CaCu2Si2N (I4/mmm)

This crystal was derived from CaCo2Si2N (I4/mmm; itself a constructed crystal) by replacing Co by Cu.

Method
r2SCAN: meta-GGA DFT (our DFT code), gave the structure
HSE06: hybrid DFT (our DFT code), relaxed for itself
PBEsol: plane-wave DFT (our DFT code), relaxed for itself
MACE-MPA-0: machine-learned potential, relaxed for itself

Computing times, on virtual CPUs of a shared AMD EPYC server
Method | k-points | One run
r2SCAN (our DFT code) | 10×10×10 | 51 s on 1 CPU
r2SCAN (VASP) | 10×10×10 | not given
PBEsol (our DFT code) | 10×10×10 | 34 s on 1 CPU
MS-PBEl (VASP) | 10×10×10 | not given
MS2 (VASP) | 10×10×10 | not given
HSE06 (our DFT code) | 8×8×8 | 37 s on 4 CPUs
MACE-MPA-0 | n/a | under 1 s on 1 CPU
One run is the wall time to compute the 6-atom cell from scratch, at fixed geometry with those k-points, plus any analysis of its bands, orbitals and charges, which differs between methods.

HSE06 tends to make a metal's bands too wide and its moments too large, so a GGA is often nearer to measurement. The density of states is a broadened average over interpolated bands, and can be 20% or more from the value at the Fermi level itself.

Structure
The crystal is tetragonal (I4/mmm). Its primitive cell in POSCAR format:
CaCu2Si2N
1.0
0 -3.7989 0
-3.7989 0 0
1.8994 -1.8994 -6.0984
N Si Ca Cu
1 2 1 2
Direct
0.5 0.5 0
0.3592 0.6408 0.2815
0.6408 0.3592 0.7185
0 0 0
0.75 0.75 0.5
0.25 0.25 0.5

Properties
Property | r2SCAN | HSE06 | PBEsol | MACE-MPA-0
Formation energy (eV/atom) | −0.527 | −0.403 | −0.522 | −0.515
Volume per atom (Å³) | 14.67 | 14.85 | 14.49 | 14.89
Bulk modulus (GPa) | n/a | 105 | 116 | 104
Density of states at E_F (states/eV per atom) | 0.26 | 0.24 | 0.27 | n/a
Shear modulus (GPa) | n/a | n/a | 48 | 36
Debye temperature from elasticity (K) | n/a | n/a | 444 | 386
Highest phonon at Γ (cm⁻¹) | 995 | 1007 | 987 | 839

It has no band gap in r2SCAN. It has none in HSE06 either.

Stability
At 0 K, r2SCAN finds no imaginary vibration at the zone centre.